Relaxed structures from a DFT study of these cases:
- W on Ga's site with added H near the interface of amorphous Al2O3 on amorphous InGa3Zn2O8
- W on Ga's site near the interface of amorphous Al2O3 on amorphous InGa3Zn2O8

They can include metastable forms and reference structures, such as a clean host or a free molecule. Learned potentials proposed many of the starting structures, and made any amorphous part.

A periodic cell (Al52Ga29HIn10O158WZn20, charge +2, net moment 2 μB), relaxed in r2SCAN:
271
Lattice="11 0 0 0 11 0 0 0 25.3497" pbc="T T T"
Ga 8.43 3.697 0.078
O 7.858 9.302 0.118
O 0.334 9.92 0.213
In 2.467 3.794 0.305
Zn 7.396 0.215 0.667
Zn 3.637 0.704 0.731
O 9.028 5.333 0.82
Ga 9.591 9.118 0.799
Ga 5.689 5.152 0.966
O 6.423 6.914 0.997
O 5.8 3.152 1.214
O 3.754 5.376 1.225
In 10.926 6.136 1.21
Ga 3.177 7.199 1.152
O 1.402 7.723 1.297
O 8.938 2.751 1.595
Zn 10.886 2.881 1.649
O 0.368 0.984 1.654
O 3.032 2.366 1.765
O 3.28 10.121 1.77
Zn 1.413 9.822 1.865
O 8.905 10.489 2.051
Zn 8.112 6.504 2.151
O 9.733 7.787 2.197
O 6.256 0.358 2.277
O 0.72 4.471 2.348
Ga 6.034 2.118 2.676
O 3.951 7.743 2.774
Ga 10.231 0.354 2.979
O 5.837 5.324 2.966
Zn 8.635 3.749 3.174
Zn 4.102 4.511 3.17
In 7.221 9.892 3.45
Ga 2.791 1.984 3.537
Ga 5.548 7.094 3.482
O 0.278 9.797 3.537
Ga 3.807 9.84 3.489
O 7.253 7.799 3.562
O 8.95 5.464 3.766
Ga 10.583 8.031 3.822
O 4.63 2.639 3.901
O 7.253 2.579 4.014
O 0.89 6.773 3.976
O 10.002 1.803 4.085
Ga 1.075 4.86 4.1
O 2.798 0.314 4.171
O 5.358 9.68 4.445
Zn 2.756 7.11 4.488
O 1.655 2.898 4.618
O 2.948 5.155 4.567
O 8.587 10.616 4.856
Ga 8.37 1.465 5.064
O 2.875 8.93 5.078
Zn 1.461 10.312 5.084
In 8.02 6.441 5.329
O 4.913 7.148 5.296
Ga 5.625 2.678 5.519
O 9.723 7.869 5.474
Zn 10.943 2.674 5.722
O 0.474 4.662 5.884
O 6.625 1.146 6.013
Ga 4.516 8.874 6.047
O 6.463 4.124 6.286
O 9.16 2.313 6.51
In 2.505 3.976 6.478
Zn 5.297 5.714 6.468
In 9.172 9.59 6.614
O 0.325 10.243 6.604
O 4.114 2.601 6.663
Zn 10.759 6.268 6.691
O 4.552 10.584 6.98
O 8.956 5.734 7.18
O 6.94 9.211 7.166
O 1.321 7.113 7.417
O 1.107 2.466 7.481
W 6.392 10.948 7.482
H 8.837 1.006 7.642
In 8.158 3.771 7.551
O 3.759 5.237 7.694
Zn 1.262 0.593 7.801
Ga 0.783 8.772 7.818
O 8.464 0.138 7.915
O 4.035 8.313 7.943
O 6.295 6.332 8.04
O 10.011 8.647 8.348
Ga 4.415 2.18 8.415
O 6.145 1.506 8.617
Zn 2.846 6.752 8.702
O 1.836 9.919 8.731
Ga 3.732 10.088 8.703
Zn 8.195 6.177 8.94
O 3.223 0.931 8.96
O 9.715 3.616 9.035
Ga 5.351 5.035 9.116
In 5.852 8.062 9.104
Ga 0.365 2.912 9.174
O 7.177 4.372 9.406
O 5.597 10.148 9.394
O 4.473 3.473 9.724
O 1.604 4.142 9.848
O 0.223 1.126 9.852
O 7.668 7.816 10.028
Ga 9.435 8.35 10.047
O 4.629 6.495 10.105
Zn 1.972 0.353 10.41
O 9.742 6.542 10.437
Zn 6.43 0.688 10.482
O 1.812 7.145 10.475
O 8.236 1.376 10.772
In 8.609 3.453 10.821
Ga 3.033 3.525 10.893
In 0.48 5.58 11.011
Ga 9.855 0.607 11.059
O 3.028 9.854 11.114
O 9.871 9.721 11.204
O 2.5 1.903 11.607
O 10.591 3.643 11.71
Zn 7.952 6.56 11.816
Ga 2.169 8.371 11.829
Ga 4.478 6.436 11.951
O 5.396 1.027 12.067
O 3.595 4.768 12.128
O 8.06 4.722 12.288
O 6.111 7.124 12.389
Zn 3.85 0.032 12.486
O 10.495 0.892 12.771
Ga 1.239 1.469 12.921
O 3.44 7.578 12.976
O 0.674 8.354 13.027
Ga 9.941 9.156 13.018
O 0.52 5.62 13.143
O 8.524 7.974 13.07
Al 10.858 4.012 13.432
Ga 6.287 1.745 13.487
O 2.163 10.98 13.485
O 6.028 3.568 13.678
Ga 6.759 8.346 13.653
O 8.097 2.082 13.788
Zn 4.194 4.081 13.795
Al 7.821 4.039 13.904
O 6.547 10.135 13.885
O 1.136 2.907 13.999
Al 0.702 6.982 14.21
O 9.554 4.098 14.609
O 9.739 10.081 14.577
Ga 9.372 0.963 14.699
O 7.479 5.561 14.875
Al 3.725 7.484 14.857
O 4.248 5.704 14.985
O 5.816 7.626 15.148
O 3.446 9.277 15.115
O 5.502 1.347 15.187
O 2.086 6.709 15.203
Al 2.08 10.424 15.165
O 10.367 7.265 15.293
O 3.275 3.405 15.464
Al 6.467 10.866 15.466
Al 5.878 5.8 15.696
Al 8.829 6.444 15.712
Al 1.406 2.51 15.818
O 10.543 1.914 15.886
Al 2.55 5.089 15.873
O 8.067 0.34 16.039
O 2.263 0.957 15.992
Al 10.012 8.958 16.038
O 0.764 9.58 16.048
O 8.33 8.163 16.121
Al 4.787 2.697 16.189
O 0.866 4.252 16.201
Al 9.908 3.603 16.41
O 5.82 4.119 16.528
O 5.788 9.766 16.628
Al 6.685 8.191 16.792
Al 4.125 9.311 16.768
O 8.166 2.876 16.957
O 9.068 5.19 16.974
O 4.058 7.595 16.984
O 6.72 6.356 17.255
Al 7.381 4.416 17.373
Al 8.057 1.239 17.557
O 2.728 5.279 17.611
O 2.959 10.187 17.62
O 4.342 1.92 17.669
O 1.606 2.48 17.815
Al 1.222 9.574 17.785
Al 2.728 0.997 17.912
O 10.272 9.077 18.099
Al 1.289 4.3 18.236
Al 2.958 6.933 18.18
O 10.375 3.426 18.267
O 1.494 7.918 18.287
O 6.614 0.626 18.382
O 9.456 0.799 18.545
O 7.001 8.521 18.513
O 0.987 0.149 18.609
Al 0.02 1.776 18.608
O 0.242 5.676 18.682
Al 9.575 5.004 19.014
Al 7.369 6.811 18.98
Al 10.861 7.383 19.024
O 7.608 4.716 19.115
Al 5.173 1.523 19.207
O 9.108 6.815 19.162
Al 6.489 10.041 19.397
Al 9.563 10.214 19.371
O 3.46 0.875 19.682
O 4.854 9.286 19.689
O 3.609 6.771 19.788
O 2.073 4.175 20.006
O 5.988 2.863 20.148
O 6.096 6.409 20.15
O 0.595 1.829 20.306
O 8.063 10.058 20.274
Al 1.148 0.078 20.491
Al 6.243 4.652 20.508
O 5.745 0.395 20.639
O 2.272 9.656 20.635
O 0.287 7.428 20.747
Al 5.029 7.785 20.694
Al 3.933 10.439 20.705
O 9.851 4.653 20.774
Al 3.083 5.434 20.786
O 10.59 10.254 20.772
Al 1.514 2.976 21.201
Al 6.589 1.731 21.465
O 4.518 4.628 21.48
Al 0.239 5.711 21.556
Al 1.876 8.064 21.563
O 6.354 8.512 21.72
O 8.298 2.141 21.875
O 1.979 6.196 21.902
Al 7.743 9.474 21.924
Al 8.862 3.886 22.022
O 7.279 4.749 22.014
O 3.746 8.053 21.99
O 2.879 2.347 22.193
O 1.171 0.309 22.304
O 0.707 3.964 22.36
Al 10.781 10.102 22.582
O 4.055 10.821 22.557
Al 4.251 3.336 22.663
O 9.27 8.968 22.695
O 5.726 2.382 22.861
O 7.203 10.966 22.912
O 10.277 5.924 23.035
Al 2.638 0.774 23.051
O 0.977 8.761 23.06
Al 8.528 1.227 23.429
Al 6.736 5.644 23.449
Al 9.482 7.383 23.509
Al 4.29 7.827 23.614
Al 5.499 10.664 23.61
O 10.067 0.434 23.834
O 9.344 3.61 23.755
Al 0.045 4.251 23.94
O 5.255 6.417 23.874
O 7.802 6.988 23.884
O 5.447 9.03 24.314
O 4.123 3.428 24.425
O 2.215 0.701 24.729
O 7.623 1.842 24.838
Al 5.804 2.556 24.756
O 6.733 4.394 24.761
O 2.949 7.897 24.77
Al 1.129 8.361 24.805
O 5.257 0.791 24.973
O 0.519 2.736 25.034
O 1.084 5.244 25.012
O 10.371 7.721 24.997
Al 6.761 7.99 24.964
Al 0.458 0.835 25.133

A periodic cell (Al52Ga29HIn10O158WZn20, charge +3, net moment 1 μB), relaxed in r2SCAN:
271
Lattice="11 0 0 0 11 0 0 0 25.3497" pbc="T T T"
Ga 8.427 3.686 0.084
O 7.845 9.288 0.188
In 2.465 3.728 0.303
O 0.369 9.905 0.258
Zn 7.307 0.188 0.606
Zn 3.636 0.661 0.738
O 9.023 5.339 0.838
Ga 9.61 9.123 0.818
Ga 5.68 5.101 0.941
O 6.335 6.937 1.052
Ga 3.191 7.14 1.128
O 5.787 3.112 1.183
O 3.749 5.321 1.226
In 10.943 6.123 1.201
O 1.429 7.687 1.319
O 8.915 2.787 1.635
O 0.393 0.992 1.671
Zn 10.868 2.873 1.699
O 3.025 2.314 1.778
O 3.306 10.099 1.827
Zn 1.451 9.716 1.911
O 8.986 10.466 2.105
Zn 8.172 6.513 2.151
O 9.787 7.776 2.198
O 6.295 0.364 2.269
O 0.675 4.487 2.403
Ga 6.037 2.115 2.66
O 3.96 7.652 2.775
O 5.884 5.261 2.919
Ga 10.332 0.32 3.018
Zn 8.549 3.848 3.15
Zn 4.103 4.556 3.191
Ga 5.652 7.091 3.232
In 7.323 9.913 3.409
O 7.336 7.818 3.473
Ga 3.865 9.891 3.542
Ga 2.806 1.979 3.563
O 0.344 9.755 3.614
O 4.638 2.675 3.882
O 8.81 5.515 3.866
Ga 10.519 8.033 3.869
O 7.252 2.588 4.008
O 10.082 1.768 4.105
Ga 1.091 4.872 4.141
O 0.833 6.79 4.077
O 2.825 0.317 4.245
Zn 2.705 7.164 4.402
O 5.471 9.672 4.352
O 1.705 2.949 4.638
O 2.985 5.244 4.601
O 8.559 10.665 4.931
Ga 8.424 1.516 5.031
O 3.102 8.869 5.098
Zn 1.575 10.208 5.183
In 7.78 6.502 5.348
O 5.565 7.083 5.274
Ga 5.672 2.837 5.461
O 9.564 7.894 5.468
Zn 10.945 2.681 5.745
O 0.448 4.676 5.903
O 6.57 1.246 6.019
Ga 4.886 8.816 5.997
O 6.519 4.33 6.137
O 9.128 2.408 6.454
In 2.457 3.969 6.528
Zn 5.079 5.711 6.518
Zn 10.674 6.309 6.615
O 0.344 10.229 6.646
O 4.207 2.749 6.67
In 9.135 9.617 6.651
O 4.577 10.589 6.83
O 6.791 9.212 6.951
O 8.826 5.839 7.109
W 6.367 0.055 7.404
O 1.22 7.123 7.446
O 1.098 2.47 7.485
In 8.146 3.823 7.519
O 3.636 5.286 7.705
Zn 1.196 0.592 7.935
O 4.058 8.308 7.867
Ga 0.762 8.787 7.896
O 6.229 6.35 8.033
O 8.259 0.002 8.085
Ga 4.466 2.221 8.408
O 9.976 8.718 8.384
Ga 3.738 10.11 8.485
O 6.21 1.622 8.63
Zn 2.783 6.8 8.71
H 8.541 0.642 8.77
O 1.882 9.893 8.801
O 3.258 0.941 8.862
Zn 8.157 6.229 8.927
O 9.729 3.696 8.993
In 5.8 8.105 9.099
Ga 0.364 2.946 9.184
Ga 5.365 5.082 9.17
O 5.596 10.217 9.263
O 7.183 4.41 9.386
O 4.456 3.53 9.709
O 0.309 1.136 9.829
O 1.585 4.22 9.809
O 7.62 7.864 10.001
O 4.591 6.531 10.11
Ga 9.379 8.4 10.073
O 9.686 6.585 10.443
Zn 2.275 0.369 10.497
Zn 6.409 0.75 10.456
O 1.777 7.188 10.487
O 8.35 1.344 10.57
In 8.62 3.452 10.775
Ga 3 3.596 10.863
In 0.438 5.618 10.994
Ga 9.973 0.637 11.079
O 9.879 9.748 11.22
O 3.17 9.815 11.244
O 2.465 1.993 11.556
O 10.587 3.642 11.663
Zn 7.947 6.565 11.818
Ga 2.167 8.395 11.854
O 5.397 1.027 12.037
Ga 4.438 6.446 11.956
O 3.563 4.793 12.132
O 8.06 4.718 12.245
O 6.091 7.08 12.373
O 10.569 0.911 12.79
Zn 4.196 10.619 12.784
Ga 1.355 1.454 12.939
O 3.429 7.58 13.011
O 8.445 8.051 13.036
O 0.653 8.355 13.037
Ga 9.928 9.162 13.022
O 0.482 5.613 13.125
Ga 6.235 1.832 13.435
Al 10.853 3.982 13.399
O 2.28 10.983 13.501
Ga 6.675 8.309 13.633
O 8.071 2.079 13.695
O 6.009 3.636 13.659
Zn 4.148 4.093 13.797
O 6.133 10.07 13.813
Al 7.821 4.06 13.87
O 1.139 2.903 13.994
Al 0.672 6.966 14.204
O 9.541 4.061 14.575
O 9.699 10.095 14.569
Ga 9.35 0.987 14.659
O 7.476 5.578 14.845
Al 3.691 7.464 14.892
O 4.224 5.696 15.004
O 5.432 1.378 15.123
O 3.426 9.266 15.127
O 2.048 6.691 15.207
O 5.795 7.61 15.154
Al 2.066 10.424 15.168
O 10.326 7.269 15.27
Al 6.342 10.871 15.399
O 3.245 3.405 15.466
Al 5.87 5.783 15.683
Al 8.794 6.456 15.728
Al 1.377 2.502 15.816
O 7.959 0.351 15.934
O 10.513 1.902 15.87
Al 2.513 5.076 15.882
O 2.234 0.953 16.005
Al 9.992 8.962 16.028
O 0.74 9.578 16.039
O 8.305 8.183 16.111
Al 4.752 2.704 16.186
O 0.83 4.239 16.203
Al 9.89 3.596 16.395
O 5.812 4.109 16.516
O 5.754 9.768 16.61
Al 6.662 8.194 16.783
Al 4.098 9.299 16.788
O 8.148 2.855 16.931
O 9.048 5.175 16.955
O 4.026 7.582 16.984
O 6.719 6.351 17.237
Al 7.372 4.391 17.369
Al 8.019 1.204 17.495
O 2.699 5.264 17.617
O 2.93 10.18 17.626
O 4.326 1.91 17.66
O 1.576 2.471 17.819
Al 1.192 9.564 17.782
Al 2.704 0.993 17.914
O 10.253 9.063 18.092
Al 1.264 4.284 18.246
Al 2.93 6.918 18.186
O 10.341 3.413 18.267
O 1.471 7.908 18.286
O 6.594 0.611 18.366
O 9.422 0.766 18.492
O 6.973 8.516 18.502
O 0.958 0.137 18.612
Al 10.984 1.762 18.602
O 0.22 5.662 18.689
Al 9.555 4.99 19.021
Al 7.351 6.805 18.966
Al 10.842 7.37 19.025
O 7.595 4.703 19.109
Al 5.161 1.516 19.199
O 9.088 6.805 19.153
Al 6.473 10.038 19.39
Al 9.542 10.201 19.36
O 3.45 0.87 19.677
O 4.842 9.278 19.692
O 3.591 6.761 19.79
O 2.056 4.162 20.012
O 5.978 2.857 20.145
O 6.084 6.402 20.142
O 0.563 1.82 20.304
O 8.044 10.035 20.27
Al 1.12 0.069 20.489
Al 6.234 4.647 20.507
O 5.742 0.389 20.635
O 2.252 9.649 20.636
Al 5.015 7.773 20.692
Al 3.911 10.432 20.697
O 9.834 4.652 20.785
Al 3.067 5.421 20.789
O 0.269 7.42 20.751
O 10.561 10.248 20.774
Al 1.491 2.961 21.201
Al 6.588 1.728 21.453
O 4.508 4.621 21.483
Al 0.223 5.705 21.563
Al 1.863 8.053 21.562
O 6.337 8.489 21.739
O 8.295 2.131 21.886
O 1.963 6.186 21.905
Al 7.733 9.45 21.92
Al 8.854 3.878 22.034
O 7.27 4.746 22.02
O 3.733 8.04 21.991
O 2.863 2.334 22.19
O 1.15 0.303 22.304
O 0.691 3.949 22.365
O 4.04 10.808 22.549
Al 10.768 10.09 22.584
Al 4.242 3.317 22.652
O 9.257 8.951 22.704
O 5.719 2.361 22.856
O 7.205 10.94 22.92
Al 2.623 0.762 23.044
O 10.275 5.92 23.055
O 0.972 8.758 23.066
Al 8.53 1.202 23.431
Al 6.734 5.648 23.452
Al 9.475 7.376 23.529
Al 4.29 7.818 23.61
Al 5.491 10.643 23.583
O 9.341 3.613 23.77
O 10.064 0.405 23.861
Al 0.046 4.237 23.949
O 5.253 6.411 23.904
O 7.796 6.984 23.937
O 5.441 9.024 24.32
O 4.123 3.402 24.418
O 2.222 0.694 24.73
Al 5.798 2.526 24.741
O 7.626 1.837 24.834
O 6.738 4.399 24.768
O 2.95 7.883 24.771
Al 1.137 8.359 24.805
O 5.271 0.752 24.972
O 1.098 5.215 25.027
O 10.379 7.726 25.008
Al 6.738 7.988 24.998
O 0.508 2.721 25.058
Al 0.469 0.819 25.162

A periodic cell (Al52Ga29HIn10O158WZn20, charge +4), relaxed in r2SCAN:
271
Lattice="11 0 0 0 11 0 0 0 25.3497" pbc="T T T"
Ga 8.416 3.667 0.093
O 7.805 9.257 0.196
In 2.452 3.721 0.299
O 0.351 9.905 0.261
Zn 7.25 0.155 0.589
Zn 3.633 0.657 0.728
Ga 9.577 9.118 0.809
O 9.01 5.317 0.856
Ga 5.665 5.087 0.957
O 6.327 6.921 1.094
Ga 3.166 7.133 1.14
O 5.784 3.103 1.204
O 3.736 5.32 1.242
In 10.925 6.117 1.187
O 1.411 7.683 1.35
O 0.379 0.991 1.68
O 8.894 2.774 1.662
Zn 10.848 2.874 1.692
O 3.03 2.317 1.784
O 3.297 10.104 1.832
Zn 1.438 9.733 1.901
O 8.952 10.462 2.095
Zn 8.154 6.505 2.154
O 9.757 7.766 2.197
O 6.239 0.329 2.276
O 0.657 4.484 2.405
Ga 6.019 2.088 2.67
O 3.944 7.669 2.796
Ga 10.293 0.319 3.008
O 5.852 5.239 2.956
Zn 8.504 3.841 3.16
Zn 4.081 4.505 3.192
Ga 5.63 7.065 3.23
In 7.281 9.902 3.41
O 7.3 7.814 3.506
Ga 3.872 9.873 3.536
Ga 2.798 1.946 3.555
O 0.325 9.755 3.604
Ga 10.519 8.032 3.845
O 4.629 2.632 3.907
O 8.759 5.505 3.883
O 7.233 2.536 4.039
O 10.073 1.752 4.137
Ga 1.07 4.839 4.142
O 0.799 6.766 4.133
O 2.837 0.293 4.261
Zn 2.679 7.136 4.386
O 5.437 9.687 4.449
O 1.703 2.916 4.636
O 2.966 5.217 4.602
O 8.563 10.635 4.886
Ga 8.416 1.476 5.043
O 3.044 8.845 5.122
Zn 1.546 10.216 5.157
In 7.783 6.561 5.349
O 5.524 7.115 5.329
Ga 5.665 2.74 5.49
O 9.569 7.898 5.452
Zn 10.96 2.626 5.753
O 0.429 4.625 5.907
Ga 4.723 8.788 6.03
O 6.604 1.171 6.085
O 6.496 4.238 6.172
O 9.13 2.308 6.531
In 2.468 3.94 6.505
Zn 5.111 5.653 6.495
Zn 10.699 6.304 6.557
In 9.202 9.63 6.616
O 4.184 2.662 6.691
O 0.372 10.214 6.651
O 4.672 10.623 6.893
O 8.841 5.846 7.084
O 6.918 9.242 7.119
O 1.238 7.097 7.436
O 1.13 2.433 7.49
In 8.177 3.85 7.484
W 6.326 10.979 7.487
H 8.736 1.035 7.703
O 3.655 5.253 7.687
O 8.353 0.144 7.878
Zn 1.273 0.552 7.928
O 4.06 8.385 7.944
Ga 0.755 8.751 7.902
O 6.259 6.312 8.005
Ga 4.401 2.164 8.435
O 9.959 8.691 8.358
O 6.145 1.486 8.656
Zn 2.779 6.728 8.704
O 3.259 0.836 8.918
Zn 8.235 6.198 8.938
O 1.78 9.859 8.885
O 9.744 3.707 8.976
Ga 3.674 9.954 9.038
In 5.863 8.038 9.085
Ga 0.377 2.955 9.168
Ga 5.395 5.04 9.153
O 7.201 4.376 9.367
O 5.654 10.16 9.35
O 4.466 3.49 9.703
O 0.303 1.161 9.841
O 1.613 4.218 9.796
O 7.655 7.819 10.016
O 4.623 6.496 10.09
Ga 9.408 8.396 10.065
O 9.739 6.58 10.405
Zn 2.124 0.459 10.535
Zn 6.492 0.724 10.535
O 1.821 7.18 10.47
O 8.322 1.394 10.697
In 8.643 3.474 10.781
Ga 3.018 3.61 10.876
In 0.468 5.613 10.995
Ga 9.946 0.65 11.067
O 3.226 9.827 11.06
O 9.876 9.761 11.197
O 2.489 2.02 11.6
O 10.61 3.653 11.66
Zn 7.954 6.59 11.826
Ga 2.186 8.411 11.816
Ga 4.457 6.461 11.946
O 5.395 1.042 12.047
O 3.573 4.819 12.129
O 8.088 4.75 12.242
O 6.098 7.116 12.361
O 10.598 0.879 12.773
Zn 4.235 10.639 12.808
Ga 1.363 1.448 12.968
O 3.459 7.647 12.971
O 8.458 8.085 13.021
O 0.671 8.378 12.996
Ga 9.941 9.204 13.011
O 0.502 5.627 13.115
Ga 6.249 1.855 13.44
Al 10.863 3.999 13.4
O 2.305 10.924 13.425
O 6.024 3.66 13.625
Ga 6.692 8.329 13.637
O 8.081 2.102 13.716
Zn 4.165 4.109 13.796
O 6.133 10.09 13.809
Al 7.833 4.084 13.866
O 1.137 2.906 13.996
Al 0.682 6.992 14.183
O 9.551 4.089 14.573
O 9.701 10.114 14.571
Ga 9.34 1 14.685
O 7.481 5.601 14.835
Al 3.71 7.484 14.886
O 4.239 5.719 14.98
O 5.433 1.399 15.116
O 5.802 7.631 15.149
O 3.451 9.284 15.113
Al 2.078 10.417 15.139
O 2.064 6.711 15.176
O 10.334 7.286 15.246
Al 6.34 10.891 15.403
O 3.251 3.428 15.456
Al 5.878 5.801 15.679
Al 8.808 6.465 15.717
Al 1.376 2.515 15.817
O 7.955 0.364 15.942
O 2.233 0.961 15.944
O 10.511 1.918 15.875
Al 2.51 5.096 15.872
Al 9.997 8.97 16.024
O 0.754 9.575 16.015
O 8.312 8.191 16.101
Al 4.751 2.723 16.185
O 0.833 4.256 16.193
Al 9.893 3.614 16.397
O 5.818 4.124 16.502
O 5.761 9.781 16.61
Al 6.675 8.209 16.783
Al 4.106 9.311 16.785
O 8.151 2.87 16.935
O 9.05 5.191 16.952
O 4.022 7.595 16.973
O 6.718 6.366 17.235
Al 7.372 4.407 17.369
Al 8.016 1.221 17.504
O 2.699 5.28 17.607
O 2.929 10.199 17.603
O 4.322 1.92 17.652
O 1.58 2.474 17.795
Al 1.193 9.574 17.765
Al 2.705 1 17.909
O 10.254 9.078 18.072
Al 1.268 4.294 18.244
Al 2.934 6.93 18.185
O 10.351 3.425 18.264
O 1.474 7.922 18.282
O 6.589 0.626 18.37
O 9.42 0.775 18.493
O 6.98 8.531 18.501
O 0.962 0.145 18.599
Al 10.984 1.767 18.594
O 0.226 5.67 18.695
Al 9.557 5.002 19.023
Al 7.353 6.818 18.967
Al 10.847 7.38 19.024
O 7.594 4.718 19.109
O 9.092 6.818 19.149
Al 5.156 1.53 19.198
Al 6.472 10.051 19.391
Al 9.535 10.204 19.355
O 3.449 0.877 19.669
O 4.844 9.285 19.698
O 3.593 6.767 19.79
O 2.065 4.162 20.006
O 5.968 2.874 20.147
O 6.09 6.418 20.15
O 0.569 1.824 20.292
O 8.04 10.041 20.276
Al 1.118 0.071 20.482
Al 6.234 4.662 20.51
O 5.737 0.402 20.638
O 2.255 9.656 20.638
Al 5.013 7.782 20.703
Al 3.911 10.445 20.695
O 9.826 4.661 20.786
Al 3.067 5.428 20.79
O 0.267 7.43 20.751
O 10.561 10.247 20.764
Al 1.49 2.965 21.196
Al 6.581 1.743 21.453
O 4.509 4.641 21.504
Al 0.218 5.711 21.56
Al 1.859 8.057 21.562
O 6.323 8.501 21.766
O 8.288 2.135 21.891
O 1.956 6.186 21.902
Al 7.728 9.456 21.926
Al 8.851 3.881 22.037
O 7.264 4.749 22.028
O 3.727 8.031 22.003
O 2.859 2.34 22.194
O 1.14 0.309 22.299
O 0.681 3.947 22.362
O 4.032 10.814 22.549
Al 10.762 10.092 22.576
Al 4.237 3.322 22.657
O 9.253 8.953 22.706
O 5.713 2.365 22.862
O 7.202 10.94 22.931
Al 2.612 0.764 23.043
O 10.278 5.922 23.058
O 0.967 8.763 23.068
Al 8.521 1.203 23.436
Al 6.735 5.643 23.465
Al 9.47 7.376 23.527
Al 4.273 7.836 23.626
Al 5.484 10.644 23.576
O 9.33 3.619 23.778
O 10.057 0.406 23.863
Al 0.036 4.244 23.943
O 5.292 6.469 23.969
O 7.803 6.969 23.952
O 5.412 9.042 24.344
O 4.12 3.41 24.426
O 2.21 0.697 24.732
Al 5.796 2.53 24.744
O 7.62 1.835 24.847
O 6.72 4.392 24.78
O 2.928 7.877 24.787
Al 1.12 8.364 24.805
O 5.271 0.754 24.975
O 1.093 5.213 25.028
O 10.37 7.723 25.012
Al 6.692 7.95 24.988
O 0.494 2.723 25.066
Al 0.453 0.818 25.16
